Relaxed structures from a DFT study of an N dangling bond (backed by two Si) near the interface of Si2N2O on Si(001)

They can include metastable forms and reference structures, such as a clean host or a free molecule. Learned potentials proposed many of the starting structures, and made any amorphous part.

A reaction's end (H10N50O25Si161), relaxed in r2SCAN:
246
Lattice="11.5491 0 0 0 11.5491 0 -0.0578 0.2343 28.0609" pbc="T T T"
O 7.338 7.477 0.084
N 11.329 0.222 0.169
N 3.503 3.328 0.367
Si 9.497 3.922 0.725
Si 6.539 11.486 0.677
Si 1.386 0.319 0.893
Si 5.1 3.703 0.928
Si 5.878 7.638 0.853
Si 1.341 7.741 0.915
Si 9.703 0.095 0.986
Si 10.46 7.805 0.999
Si 2.075 4.016 1.145
Si 1.895 9.791 2.031
Si 5.819 1.813 2.107
Si 9.613 5.872 2.09
Si 5.96 9.644 2.097
Si 9.531 2.063 2.246
Si 5.574 5.718 2.183
Si 9.754 9.675 2.257
Si 1.671 2.076 2.411
Si 1.911 5.968 2.378
Si 7.633 5.816 3.447
Si 3.894 9.752 3.374
Si 3.808 1.915 3.483
Si 7.629 1.99 3.589
Si 11.464 5.77 3.608
Si 7.782 9.617 3.57
Si 0.094 9.741 3.615
Si 11.361 2.037 3.742
Si 3.821 5.929 3.693
Si 3.828 0.042 4.88
Si 3.832 3.878 4.868
Si 7.668 3.937 4.895
Si 7.679 7.704 4.914
Si 11.532 7.763 4.921
Si 3.864 7.896 4.917
Si 7.698 11.581 4.909
Si 11.512 0.07 5.01
Si 11.472 3.94 5.052
Si 5.741 3.935 6.249
Si 1.926 0.07 6.293
Si 5.756 0.059 6.253
Si 1.927 3.893 6.269
Si 9.537 3.933 6.338
Si 9.601 7.747 6.299
Si 1.923 7.784 6.274
Si 5.767 7.801 6.301
Si 9.578 11.592 6.333
Si 1.923 1.995 7.649
Si 5.761 2.007 7.608
Si 1.94 5.825 7.611
Si 5.735 5.84 7.637
Si 9.579 1.992 7.665
Si 9.586 5.838 7.69
Si 1.899 9.698 7.655
Si 5.763 9.724 7.663
Si 9.575 9.674 7.685
Si -0.019 1.999 8.993
Si 3.848 2.022 8.992
Si 7.656 2.003 9.013
Si 0.012 5.799 8.981
Si 3.823 5.816 9.013
Si 7.65 5.832 9.028
Si -0.019 9.69 9.019
Si 3.83 9.714 9.02
Si 7.658 9.72 9.055
Si 0.007 7.721 10.32
Si 3.827 7.753 10.331
Si -0.016 0.093 10.361
Si 3.839 0.126 10.365
Si 7.662 0.117 10.408
Si -0.003 3.897 10.395
Si 3.82 3.903 10.415
Si 7.664 3.9 10.412
Si 7.646 7.763 10.359
Si 9.617 7.727 11.636
Si 9.617 0.105 11.727
Si 1.914 0.164 11.72
Si 5.723 7.724 11.708
Si 1.919 7.758 11.693
Si 5.729 0.127 11.772
Si 1.896 3.897 11.813
Si 5.737 3.88 11.79
Si 9.616 3.892 11.762
Si 9.63 9.654 12.947
Si 1.909 9.743 12.951
Si 5.698 9.675 12.986
Si 5.751 5.813 13.114
Si 1.925 5.871 13.112
Si 9.58 5.858 13.058
Si 9.662 1.98 13.177
Si 1.892 1.996 13.259
Si 5.724 2.01 13.254
Si 7.672 9.541 14.203
Si 3.775 9.7 14.337
Si 0.005 9.826 14.279
Si 11.498 5.992 14.389
Si 7.739 1.938 14.524
Si 3.855 5.8 14.506
Si 7.683 5.773 14.468
Si -0.027 2.041 14.692
Si 3.792 1.985 14.705
Si 7.664 11.368 15.59
Si 7.604 7.747 15.729
Si 3.781 7.803 15.714
Si -0.012 7.998 15.667
Si 7.828 3.886 15.903
Si 0.007 4.191 15.85
Si 3.803 11.443 15.909
Si 11.447 11.494 15.942
Si 3.81 4.002 16.082
Si 9.563 8.222 16.902
Si 5.852 10.689 16.892
Si 1.864 7.867 17.082
Si 5.655 8.176 17.055
Si 5.899 3.665 17.217
Si 9.372 11.123 17.16
Si 9.744 4.419 17.323
Si 1.807 4.644 17.327
Si 1.836 11.106 17.26
O 9.29 1.01 17.997
N 1.699 6.305 18.03
N 1.923 9.446 17.982
N 9.106 9.593 18.042
N 6.088 2.19 18.256
H 10.087 3.351 18.286
O 5.318 7.266 18.422
O 1.502 3.502 18.488
Si 9.777 6.585 18.461
N 1.939 0.655 18.611
N 6.307 4.691 18.612
Si 6.162 0.493 18.721
N 8.268 7.16 19.088
Si 1.733 2.204 19.421
Si 5.499 5.973 19.41
Si 8.854 1.459 19.482
Si 6.645 3.264 19.496
Si 8.306 8.856 19.47
N 11.031 7.053 19.638
N 4.866 11.211 19.603
Si 3.326 0.344 19.717
Si 1.124 6.558 19.683
Si 1.676 9.458 19.687
N 7.503 0.476 19.872
H 7.913 6.678 19.909
O 6.821 9.384 19.937
N 3.378 2.051 19.97
N 8.244 3.017 19.959
N 4.108 5.136 19.996
O 0.098 9.666 20.025
N 2.115 7.913 20.346
O 10.127 1.169 20.442
N 2.541 10.625 20.619
Si 4.123 3.414 20.667
Si 10.861 8.413 20.71
O 5.717 3.122 20.838
N 1.344 5.313 20.781
O 6.276 6.466 20.81
Si 5.514 10.01 20.752
N 0.81 2.489 20.932
N 9.248 8.816 20.921
Si 3.002 5.476 21.246
N 4.734 8.584 21.44
Si 7.492 0.339 21.59
Si 10.847 2.071 21.587
Si 8.43 3.269 21.676
O 10.042 3.499 21.779
Si 1.346 3.898 21.781
Si 3.075 8.136 21.821
N 3.063 3.881 21.882
N 6.024 11.138 21.994
H 7.69 4.444 22.113
Si 5.923 7.433 22.092
O -0.026 8.194 22.184
Si 2.423 10.783 22.293
N 8.71 10.982 22.34
N 8.032 1.776 22.485
N 3.05 6.586 22.522
Si 8.696 9.296 22.463
N 7.209 8.434 22.716
O 3.613 11.73 22.749
O 1.075 11.457 22.818
N 2.582 9.263 23.011
Si 5.138 0.351 23.221
N 10.745 1.432 23.213
Si 9.132 0.725 23.408
N 5.148 2.066 23.371
H 6.028 2.561 23.436
N 0.796 4.247 23.418
N 5.39 6.339 23.437
H 6.877 8.705 23.639
Si 11.082 8.066 23.74
Si 0.808 1.102 23.887
O 7.945 6.035 23.861
N 10.52 6.488 23.924
N 9.729 9.128 23.909
N 2.189 2.144 23.972
Si 3.776 5.985 23.992
H 4.935 9.038 23.961
Si 3.855 2.625 24.304
Si 11.303 5.085 24.393
N 3.477 4.337 24.464
H 5.215 8.64 24.517
Si 6.523 5.934 24.598
Si 1.869 3.705 24.695
Si 2.131 9.373 24.665
Si 9.205 5.934 24.822
N 5.437 11.409 24.818
N 0.844 8.202 24.856
H 1.664 10.699 24.899
N 8.52 11.578 24.908
N 9.868 4.346 25.016
H 5.431 10.446 25.11
O 6.543 4.446 25.228
Si 9.199 10.04 25.273
O 0.55 0.732 25.45
N 3.217 6.849 25.386
N 0.715 5.485 25.822
O 6.434 7.089 25.757
Si 1.51 6.967 25.857
O 3.292 9.375 25.858
N 4.126 2.09 25.973
Si 5.417 0.996 26.086
O 8.057 9.188 26.084
N 6.865 1.964 26.172
O 8.918 6.69 26.234
N 9.788 1.745 26.344
O 10.405 10.491 26.281
Si 8.254 0.983 26.378
N 1.625 3.217 26.355
Si 10.972 0.479 26.545
Si 9.758 3.44 26.453
Si 6.875 3.629 26.615
Si 7.691 7.7 26.589
Si 3.501 7.978 26.675
Si 2.941 2.424 27.155
Si 0.801 4.414 27.259
N 8.37 3.901 27.373
N 1.96 7.601 27.407
O 5.445 11.66 27.464
O 5.781 4.253 27.588
H 10.002 8.183 27.647
N 10.785 4.009 27.694
O 4.7 8.054 27.721
O 2.419 0.998 27.797
N 8.14 0.278 28.009

A reaction's end (H10N50O25Si161), relaxed in r2SCAN:
246
Lattice="11.5491 0 0 0 11.5491 0 -0.0578 0.2343 28.0609" pbc="T T T"
O 7.338 7.483 0.082
N 11.331 0.225 0.166
N 3.504 3.332 0.364
Si 9.498 3.926 0.723
Si 6.54 11.49 0.675
Si 5.878 7.644 0.849
Si 1.387 0.323 0.891
Si 5.101 3.708 0.926
Si 1.341 7.744 0.913
Si 9.705 0.099 0.983
Si 10.461 7.81 0.997
Si 2.076 4.02 1.143
Si 1.896 9.795 2.029
Si 5.82 1.817 2.104
Si 9.614 5.876 2.088
Si 5.961 9.649 2.095
Si 9.532 2.067 2.244
Si 5.574 5.724 2.179
Si 9.755 9.679 2.255
Si 1.673 2.079 2.409
Si 1.911 5.972 2.376
Si 7.633 5.821 3.444
Si 3.895 9.756 3.372
Si 3.81 1.919 3.48
Si 7.63 1.994 3.587
Si 11.464 5.775 3.606
Si 7.783 9.622 3.568
Si 0.095 9.745 3.613
Si 11.362 2.042 3.739
Si 3.822 5.933 3.691
Si 3.829 0.046 4.878
Si 3.833 3.883 4.865
Si 7.668 3.942 4.892
Si 7.68 7.708 4.912
Si 11.533 7.767 4.919
Si 3.865 7.9 4.914
Si 7.699 11.586 4.907
Si 11.513 0.074 5.008
Si 11.473 3.944 5.05
Si 5.742 3.939 6.247
Si 1.927 0.074 6.291
Si 5.757 0.064 6.251
Si 1.928 3.897 6.267
Si 9.538 3.938 6.335
Si 1.924 7.789 6.271
Si 5.768 7.806 6.299
Si 9.602 7.752 6.296
Si 9.579 11.596 6.33
Si 1.924 2 7.647
Si 5.762 2.012 7.605
Si 1.941 5.829 7.609
Si 5.736 5.844 7.634
Si 9.58 1.997 7.662
Si 9.588 5.842 7.687
Si 1.9 9.703 7.653
Si 5.764 9.728 7.661
Si 9.577 9.679 7.682
Si -0.019 2.004 8.99
Si 3.848 2.026 8.99
Si 7.657 2.008 9.011
Si 0.013 5.804 8.978
Si 3.824 5.821 9.011
Si 7.651 5.837 9.025
Si -0.018 9.694 9.016
Si 3.831 9.719 9.017
Si 7.659 9.724 9.052
Si 0.008 7.725 10.318
Si 3.829 7.758 10.329
Si -0.015 0.098 10.358
Si 3.84 0.131 10.363
Si 7.663 0.122 10.406
Si -0.002 3.902 10.393
Si 3.821 3.908 10.413
Si 7.665 3.905 10.41
Si 7.647 7.767 10.356
Si 9.618 7.732 11.633
Si 9.619 0.11 11.724
Si 1.915 0.169 11.717
Si 5.724 7.728 11.706
Si 1.92 7.763 11.69
Si 5.73 0.132 11.77
Si 1.897 3.902 11.811
Si 5.738 3.885 11.788
Si 9.617 3.897 11.76
Si 1.91 9.747 12.948
Si 9.631 9.659 12.944
Si 5.699 9.68 12.983
Si 5.753 5.818 13.112
Si 1.926 5.875 13.11
Si 9.581 5.863 13.055
Si 9.663 1.985 13.175
Si 1.894 2 13.257
Si 5.725 2.015 13.251
Si 7.673 9.546 14.2
Si 3.776 9.704 14.334
Si 0.007 9.831 14.277
Si 11.499 5.997 14.387
Si 7.74 1.943 14.522
Si 3.856 5.805 14.504
Si 7.684 5.778 14.466
Si -0.026 2.045 14.69
Si 3.793 1.99 14.703
Si 7.666 11.373 15.587
Si 3.782 7.808 15.712
Si 7.605 7.752 15.726
Si -0.011 8.003 15.665
Si 0.008 4.196 15.848
Si 7.829 3.891 15.9
Si 3.804 11.448 15.906
Si 11.448 11.499 15.939
Si 3.811 4.006 16.08
Si 9.564 8.226 16.9
Si 5.854 10.695 16.889
Si 1.866 7.872 17.08
Si 5.656 8.18 17.052
Si 5.9 3.669 17.215
Si 9.373 11.127 17.158
Si 9.745 4.424 17.321
Si 1.808 4.649 17.325
Si 1.837 11.11 17.258
O 9.292 1.015 17.995
N 1.701 6.31 18.027
N 1.924 9.451 17.98
N 9.107 9.598 18.039
N 6.089 2.195 18.254
H 10.088 3.356 18.284
O 5.318 7.27 18.42
O 1.503 3.507 18.486
Si 9.778 6.59 18.459
N 1.94 0.66 18.608
N 6.308 4.696 18.61
Si 6.163 0.498 18.719
N 8.268 7.165 19.085
Si 1.734 2.208 19.419
Si 5.5 5.977 19.408
Si 8.855 1.464 19.48
Si 6.645 3.268 19.494
Si 8.307 8.861 19.467
N 11.033 7.058 19.635
N 4.867 11.216 19.601
Si 3.327 0.348 19.714
Si 1.125 6.562 19.68
Si 1.677 9.462 19.686
N 7.505 0.48 19.87
H 7.914 6.683 19.907
O 6.821 9.388 19.934
N 3.378 2.056 19.969
N 8.245 3.022 19.957
N 4.108 5.141 19.994
O 0.099 9.671 20.024
N 2.116 7.917 20.344
O 10.128 1.174 20.44
N 2.543 10.629 20.617
Si 4.124 3.419 20.665
Si 10.862 8.417 20.708
Si 5.515 10.014 20.749
O 5.717 3.127 20.836
N 1.344 5.317 20.78
O 6.276 6.47 20.807
N 0.811 2.494 20.93
N 9.249 8.82 20.918
Si 3.003 5.481 21.244
N 4.734 8.59 21.439
Si 7.493 0.343 21.587
Si 10.847 2.076 21.586
Si 8.431 3.273 21.674
O 10.043 3.504 21.777
Si 1.347 3.903 21.779
Si 3.075 8.141 21.82
N 3.064 3.886 21.88
N 6.025 11.143 21.991
H 7.69 4.447 22.111
Si 5.923 7.438 22.089
O -0.025 8.197 22.181
Si 2.424 10.788 22.291
N 8.712 10.986 22.337
N 8.033 1.78 22.483
N 3.05 6.591 22.521
Si 8.698 9.3 22.46
N 7.21 8.439 22.711
O 3.614 11.733 22.749
O 1.076 11.463 22.815
N 2.581 9.267 23.01
Si 5.14 0.356 23.219
N 10.746 1.437 23.211
Si 9.134 0.729 23.406
N 5.149 2.071 23.368
H 6.029 2.566 23.432
N 0.797 4.252 23.417
N 5.391 6.345 23.436
H 6.876 8.715 23.632
Si 11.082 8.067 23.737
Si 0.81 1.108 23.885
O 7.945 6.04 23.859
N 10.519 6.49 23.921
N 9.73 9.132 23.906
N 2.191 2.149 23.969
Si 3.777 5.99 23.99
H 4.936 9.041 23.982
Si 3.857 2.63 24.302
Si 11.304 5.089 24.392
N 3.478 4.342 24.462
H 5.227 8.639 24.528
Si 6.523 5.939 24.596
Si 1.871 3.709 24.692
Si 2.126 9.376 24.663
Si 9.205 5.937 24.82
N 5.443 11.414 24.815
N 0.843 8.202 24.853
H 1.648 10.698 24.898
N 8.521 11.581 24.906
N 9.869 4.349 25.014
H 5.461 10.451 25.103
O 6.545 4.45 25.226
Si 9.202 10.043 25.27
O 0.553 0.739 25.448
N 3.218 6.854 25.385
N 0.714 5.489 25.821
O 6.435 7.092 25.758
Si 1.511 6.97 25.856
O 3.288 9.382 25.855
N 4.127 2.093 25.971
Si 5.419 1.001 26.084
O 8.059 9.192 26.081
N 6.867 1.969 26.171
O 8.92 6.693 26.232
N 9.789 1.748 26.342
O 10.408 10.495 26.277
Si 8.256 0.988 26.376
N 1.627 3.221 26.353
Si 10.974 0.483 26.543
Si 9.759 3.443 26.451
Si 6.876 3.634 26.613
Si 7.693 7.704 26.587
Si 3.5 7.985 26.673
Si 2.942 2.428 27.152
Si 0.803 4.417 27.258
N 8.371 3.905 27.371
N 1.96 7.606 27.405
O 5.447 11.663 27.461
O 5.782 4.258 27.586
H 10.001 8.189 27.645
N 10.786 4.012 27.693
O 4.7 8.062 27.717
O 2.421 1.002 27.795
N 8.142 0.281 28.006

A reaction's end (H10N50O25Si161), relaxed in r2SCAN:
246
Lattice="11.5491 0 0 0 11.5491 0 -0.0578 0.2343 28.0609" pbc="T T T"
O 7.337 7.478 0.084
N 11.329 0.222 0.169
N 3.502 3.328 0.367
Si 9.496 3.922 0.726
Si 6.539 11.486 0.678
Si 1.385 0.319 0.893
Si 5.099 3.704 0.929
Si 5.877 7.638 0.853
Si 1.34 7.74 0.915
Si 9.703 0.095 0.986
Si 10.46 7.805 0.999
Si 2.074 4.016 1.146
Si 1.895 9.791 2.032
Si 5.818 1.813 2.107
Si 9.612 5.872 2.091
Si 5.959 9.644 2.097
Si 9.53 2.064 2.247
Si 5.573 5.719 2.183
Si 9.753 9.675 2.257
Si 1.671 2.075 2.411
Si 1.91 5.968 2.379
Si 7.632 5.817 3.448
Si 3.894 9.752 3.375
Si 3.808 1.915 3.483
Si 7.629 1.99 3.59
Si 11.463 5.771 3.608
Si 7.781 9.618 3.571
Si 0.093 9.741 3.616
Si 11.36 2.038 3.742
Si 3.82 5.929 3.694
Si 3.827 0.042 4.881
Si 3.832 3.879 4.868
Si 7.667 3.938 4.895
Si 7.678 7.704 4.915
Si 11.531 7.763 4.921
Si 3.864 7.896 4.917
Si 7.697 11.582 4.909
Si 11.511 0.07 5.011
Si 11.471 3.94 5.052
Si 5.741 3.935 6.249
Si 1.926 0.07 6.293
Si 5.755 0.06 6.253
Si 1.927 3.893 6.27
Si 9.537 3.934 6.338
Si 9.601 7.748 6.299
Si 1.923 7.785 6.274
Si 5.766 7.802 6.301
Si 9.577 11.592 6.333
Si 1.922 1.995 7.65
Si 5.76 2.008 7.608
Si 1.939 5.825 7.611
Si 5.735 5.84 7.637
Si 9.578 1.992 7.665
Si 9.586 5.838 7.69
Si 1.899 9.698 7.656
Si 5.762 9.724 7.664
Si 9.575 9.675 7.685
Si 3.847 2.022 8.992
Si 7.656 2.004 9.013
Si 11.529 2 8.993
Si 0.011 5.8 8.981
Si 3.823 5.817 9.013
Si 7.65 5.833 9.028
Si -0.02 9.69 9.019
Si 3.83 9.715 9.02
Si 7.658 9.72 9.055
Si 0.006 7.721 10.32
Si 3.827 7.754 10.331
Si -0.017 0.093 10.361
Si 3.838 0.126 10.365
Si 7.661 0.118 10.408
Si -0.003 3.898 10.396
Si 3.819 3.904 10.415
Si 7.664 3.9 10.412
Si 7.646 7.763 10.359
Si 9.616 7.728 11.636
Si 9.617 0.106 11.726
Si 1.914 0.165 11.72
Si 5.722 7.724 11.708
Si 1.919 7.759 11.693
Si 5.729 0.127 11.772
Si 1.896 3.898 11.813
Si 5.736 3.88 11.79
Si 9.615 3.892 11.762
Si 9.63 9.655 12.946
Si 1.908 9.743 12.951
Si 5.698 9.676 12.986
Si 5.751 5.814 13.114
Si 1.925 5.871 13.113
Si 9.579 5.859 13.058
Si 9.662 1.981 13.177
Si 1.892 1.996 13.259
Si 5.724 2.011 13.254
Si 7.671 9.542 14.202
Si 3.775 9.7 14.337
Si 0.005 9.827 14.279
Si 11.498 5.992 14.39
Si 7.738 1.939 14.524
Si 3.854 5.8 14.507
Si 7.682 5.774 14.468
Si -0.028 2.041 14.692
Si 3.792 1.986 14.705
Si 7.664 11.368 15.589
Si 7.604 7.747 15.729
Si 3.781 7.804 15.714
Si -0.013 7.999 15.667
Si 7.827 3.886 15.903
Si 0.006 4.192 15.851
Si 3.802 11.444 15.909
Si 11.446 11.495 15.942
Si 3.809 4.002 16.082
Si 9.562 8.221 16.902
Si 5.852 10.69 16.891
Si 1.864 7.868 17.082
Si 5.654 8.176 17.055
Si 5.898 3.665 17.217
Si 9.371 11.123 17.16
Si 9.743 4.42 17.324
Si 1.806 4.644 17.328
Si 1.835 11.106 17.26
O 9.289 1.01 17.998
N 1.699 6.305 18.03
N 1.922 9.447 17.982
N 9.105 9.593 18.042
N 6.087 2.19 18.256
H 10.086 3.351 18.286
O 5.317 7.265 18.422
O 1.501 3.503 18.489
Si 9.775 6.586 18.462
N 1.938 0.656 18.611
N 6.306 4.691 18.612
Si 6.161 0.493 18.721
N 8.266 7.16 19.088
Si 1.732 2.204 19.421
Si 5.498 5.972 19.41
Si 8.853 1.459 19.482
Si 6.643 3.263 19.496
Si 8.305 8.856 19.47
N 11.03 7.054 19.638
N 4.865 11.212 19.603
Si 3.324 0.344 19.717
Si 1.123 6.558 19.683
Si 1.675 9.458 19.688
N 7.502 0.476 19.872
H 7.911 6.679 19.91
O 6.819 9.384 19.936
N 3.376 2.052 19.971
N 8.243 3.017 19.959
N 4.106 5.136 19.996
O 0.097 9.667 20.026
N 2.114 7.913 20.346
O 10.126 1.169 20.442
N 2.54 10.625 20.619
Si 4.122 3.414 20.668
Si 10.86 8.413 20.711
O 5.715 3.122 20.838
N 1.342 5.313 20.782
O 6.275 6.465 20.81
Si 5.513 10.01 20.752
N 0.809 2.489 20.933
N 9.247 8.816 20.921
Si 3.001 5.476 21.247
N 4.732 8.585 21.441
Si 7.491 0.339 21.59
Si 10.845 2.072 21.588
Si 8.428 3.269 21.676
O 10.04 3.5 21.779
Si 1.345 3.898 21.782
Si 3.073 8.136 21.822
N 3.062 3.882 21.882
N 6.023 11.138 21.994
H 7.687 4.443 22.113
Si 5.921 7.433 22.091
O -0.027 8.194 22.184
Si 2.422 10.784 22.294
N 8.709 10.982 22.34
N 8.031 1.775 22.485
N 3.048 6.586 22.523
Si 8.696 9.296 22.463
N 7.208 8.434 22.714
O 1.073 11.458 22.818
O 3.612 11.729 22.752
N 2.579 9.263 23.012
Si 5.138 0.352 23.222
N 10.744 1.433 23.214
Si 9.132 0.725 23.408
N 5.147 2.066 23.37
H 6.026 2.562 23.433
N 0.795 4.248 23.419
N 5.389 6.34 23.437
H 6.873 8.71 23.635
Si 11.081 8.065 23.74
Si 0.807 1.103 23.887
O 7.944 6.036 23.861
N 10.518 6.487 23.924
N 9.728 9.128 23.909
N 2.188 2.145 23.971
Si 3.775 5.985 23.992
H 4.934 9.04 23.962
Si 3.854 2.626 24.304
Si 11.302 5.085 24.395
N 3.476 4.338 24.464
H 5.211 8.644 24.52
Si 6.521 5.936 24.598
Si 1.869 3.705 24.695
Si 2.127 9.372 24.666
Si 9.203 5.934 24.822
N 5.44 11.41 24.818
N 0.842 8.2 24.856
H 1.655 10.696 24.901
N 8.52 11.578 24.909
N 9.867 4.346 25.017
H 5.452 10.447 25.107
O 6.542 4.447 25.23
Si 9.199 10.04 25.274
N 3.216 6.849 25.387
O 0.551 0.733 25.45
N 0.713 5.485 25.823
O 6.433 7.09 25.758
Si 1.509 6.966 25.858
O 3.29 9.376 25.857
N 4.125 2.089 25.973
Si 5.417 0.998 26.087
O 8.057 9.189 26.086
N 6.865 1.966 26.173
O 8.917 6.69 26.234
N 9.788 1.745 26.344
O 10.405 10.491 26.281
Si 8.254 0.984 26.378
N 1.625 3.217 26.355
Si 10.972 0.48 26.546
Si 9.757 3.44 26.454
Si 6.874 3.63 26.616
Si 7.691 7.701 26.59
Si 3.499 7.979 26.676
Si 2.94 2.424 27.155
Si 0.801 4.413 27.26
N 8.369 3.902 27.374
N 1.958 7.601 27.408
O 5.445 11.661 27.464
O 5.78 4.254 27.589
H 10.001 8.183 27.647
N 10.784 4.009 27.695
O 4.698 8.054 27.721
O 2.418 0.998 27.797
N 8.14 0.278 28.009

A reaction's end (H10N50O25Si161), relaxed in r2SCAN:
246
Lattice="11.5491 0 0 0 11.5491 0 -0.0578 0.2343 28.0609" pbc="T T T"
O 7.336 7.478 0.084
N 11.328 0.222 0.169
N 3.501 3.328 0.367
Si 9.495 3.922 0.726
Si 6.538 11.486 0.678
Si 1.384 0.319 0.893
Si 5.098 3.704 0.928
Si 5.875 7.639 0.853
Si 1.339 7.741 0.915
Si 9.702 0.095 0.986
Si 10.459 7.806 0.999
Si 2.073 4.016 1.145
Si 1.893 9.791 2.032
Si 5.817 1.813 2.107
Si 9.611 5.872 2.09
Si 5.958 9.645 2.097
Si 9.529 2.064 2.247
Si 5.572 5.719 2.182
Si 9.752 9.675 2.257
Si 1.67 2.076 2.411
Si 1.909 5.968 2.378
Si 7.631 5.817 3.447
Si 3.893 9.752 3.375
Si 3.807 1.915 3.483
Si 7.627 1.991 3.589
Si 11.462 5.771 3.608
Si 7.78 9.618 3.571
Si 0.092 9.741 3.616
Si 11.359 2.038 3.742
Si 3.819 5.929 3.693
Si 3.826 0.042 4.881
Si 3.831 3.879 4.868
Si 7.666 3.938 4.895
Si 7.677 7.705 4.914
Si 11.53 7.763 4.921
Si 3.862 7.896 4.917
Si 7.696 11.582 4.909
Si 11.51 0.071 5.011
Si 11.47 3.941 5.052
Si 5.74 3.936 6.249
Si 1.925 0.07 6.293
Si 5.754 0.06 6.253
Si 1.926 3.894 6.269
Si 9.535 3.934 6.338
Si 9.6 7.748 6.299
Si 1.922 7.785 6.274
Si 5.765 7.802 6.301
Si 9.576 11.593 6.333
Si 1.921 1.996 7.649
Si 5.759 2.008 7.608
Si 1.938 5.825 7.611
Si 5.734 5.84 7.637
Si 9.577 1.993 7.665
Si 9.585 5.839 7.69
Si 1.898 9.699 7.655
Si 5.761 9.724 7.663
Si 9.574 9.675 7.685
Si 3.846 2.022 8.992
Si 7.655 2.005 9.013
Si 11.528 2 8.993
Si 0.01 5.8 8.981
Si 3.822 5.817 9.013
Si 7.649 5.833 9.028
Si 3.829 9.715 9.02
Si 11.528 9.691 9.019
Si 7.656 9.721 9.055
Si 0.005 7.721 10.32
Si 3.826 7.754 10.331
Si -0.018 0.094 10.361
Si 3.837 0.127 10.365
Si 7.66 0.118 10.408
Si -0.005 3.898 10.396
Si 3.818 3.904 10.415
Si 7.663 3.901 10.412
Si 7.644 7.764 10.359
Si 9.615 7.728 11.635
Si 9.616 0.106 11.726
Si 1.913 0.165 11.72
Si 5.721 7.725 11.708
Si 1.918 7.759 11.692
Si 5.728 0.128 11.772
Si 1.895 3.898 11.813
Si 5.735 3.881 11.79
Si 9.614 3.893 11.762
Si 9.629 9.656 12.946
Si 1.907 9.744 12.951
Si 5.697 9.676 12.985
Si 5.75 5.814 13.114
Si 1.924 5.872 13.113
Si 9.579 5.859 13.058
Si 9.661 1.981 13.177
Si 1.891 1.997 13.259
Si 5.723 2.011 13.254
Si 7.671 9.542 14.202
Si 3.774 9.7 14.336
Si 0.004 9.827 14.279
Si 11.497 5.993 14.389
Si 7.737 1.94 14.524
Si 3.853 5.801 14.506
Si 7.681 5.774 14.468
Si -0.029 2.042 14.692
Si 3.791 1.986 14.705
Si 7.663 11.369 15.588
Si 7.603 7.748 15.729
Si 3.78 7.804 15.714
Si -0.014 8 15.667
Si 7.826 3.887 15.903
Si 0.005 4.192 15.85
Si 3.801 11.444 15.909
Si 11.445 11.495 15.942
Si 3.808 4.003 16.082
Si 9.561 8.222 16.902
Si 5.851 10.691 16.891
Si 1.863 7.868 17.082
Si 5.653 8.176 17.055
Si 5.897 3.665 17.217
Si 9.37 11.124 17.16
Si 9.742 4.42 17.323
Si 1.805 4.645 17.327
Si 1.835 11.106 17.26
O 9.289 1.011 17.997
N 1.698 6.306 18.03
N 1.921 9.447 17.982
N 9.104 9.594 18.042
N 6.086 2.19 18.256
H 10.085 3.351 18.285
O 5.316 7.266 18.422
O 1.5 3.503 18.488
Si 9.775 6.586 18.461
N 1.937 0.656 18.611
N 6.305 4.691 18.612
Si 6.16 0.493 18.721
N 8.265 7.161 19.088
Si 1.731 2.204 19.421
Si 5.497 5.973 19.41
Si 8.852 1.459 19.482
Si 6.642 3.264 19.496
Si 8.304 8.857 19.469
N 11.03 7.054 19.637
N 4.864 11.212 19.603
Si 3.324 0.344 19.717
Si 1.122 6.558 19.683
Si 1.674 9.458 19.688
N 7.502 0.476 19.872
H 7.91 6.68 19.909
O 6.819 9.384 19.937
N 3.375 2.052 19.971
N 8.242 3.018 19.959
N 4.105 5.136 19.996
O 0.096 9.667 20.026
N 2.113 7.913 20.346
O 10.125 1.17 20.442
N 2.54 10.625 20.619
Si 4.121 3.414 20.667
Si 10.859 8.413 20.71
O 5.714 3.123 20.838
N 1.341 5.313 20.782
O 6.273 6.465 20.809
Si 5.512 10.01 20.752
N 0.808 2.489 20.932
N 9.246 8.817 20.921
Si 3 5.477 21.246
N 4.732 8.585 21.441
Si 7.49 0.339 21.59
Si 10.844 2.072 21.588
Si 8.427 3.269 21.676
O 10.04 3.5 21.779
Si 1.344 3.898 21.781
Si 3.073 8.137 21.822
N 3.061 3.882 21.882
N 6.022 11.138 21.994
H 7.687 4.443 22.113
Si 5.921 7.433 22.091
O -0.028 8.194 22.183
Si 2.421 10.784 22.294
N 8.709 10.982 22.34
N 8.03 1.776 22.485
N 3.048 6.586 22.523
Si 8.695 9.296 22.463
N 7.208 8.433 22.714
O 1.072 11.458 22.818
O 3.611 11.729 22.752
N 2.579 9.263 23.011
Si 5.137 0.352 23.221
N 10.743 1.433 23.214
Si 9.131 0.725 23.408
N 5.146 2.067 23.37
H 6.025 2.562 23.435
N 0.794 4.248 23.419
N 5.388 6.34 23.438
H 6.877 8.702 23.638
Si 11.08 8.065 23.74
Si 0.806 1.103 23.887
O 7.943 6.036 23.862
N 10.517 6.487 23.924
N 9.727 9.128 23.909
N 2.188 2.145 23.971
Si 3.774 5.985 23.992
H 4.942 9.04 23.967
Si 3.853 2.625 24.304
Si 11.301 5.085 24.394
N 3.475 4.337 24.464
H 5.214 8.641 24.526
Si 6.52 5.935 24.599
Si 1.868 3.705 24.694
Si 2.127 9.372 24.665
Si 9.203 5.934 24.822
N 5.439 11.411 24.818
N 0.841 8.2 24.855
H 1.653 10.695 24.901
N 8.519 11.578 24.909
N 9.866 4.346 25.017
H 5.455 10.447 25.104
O 6.541 4.446 25.229
Si 9.198 10.04 25.273
O 0.549 0.733 25.45
N 3.216 6.848 25.388
N 0.712 5.485 25.823
O 6.432 7.088 25.759
Si 1.508 6.966 25.858
O 3.29 9.376 25.856
N 4.124 2.089 25.973
Si 5.416 0.997 26.087
O 8.056 9.189 26.084
N 6.863 1.965 26.174
O 8.917 6.69 26.234
N 9.786 1.745 26.344
O 10.404 10.491 26.281
Si 8.253 0.984 26.378
N 1.624 3.217 26.355
Si 10.97 0.48 26.546
Si 9.756 3.44 26.454
Si 6.873 3.63 26.616
Si 7.69 7.7 26.59
Si 3.498 7.979 26.675
Si 2.939 2.424 27.154
Si 0.8 4.413 27.26
N 8.368 3.902 27.373
N 1.958 7.603 27.407
O 5.444 11.66 27.464
O 5.779 4.254 27.588
H 10 8.185 27.648
N 10.783 4.008 27.695
O 4.697 8.055 27.721
O 2.417 0.998 27.797
N 8.139 0.278 28.009
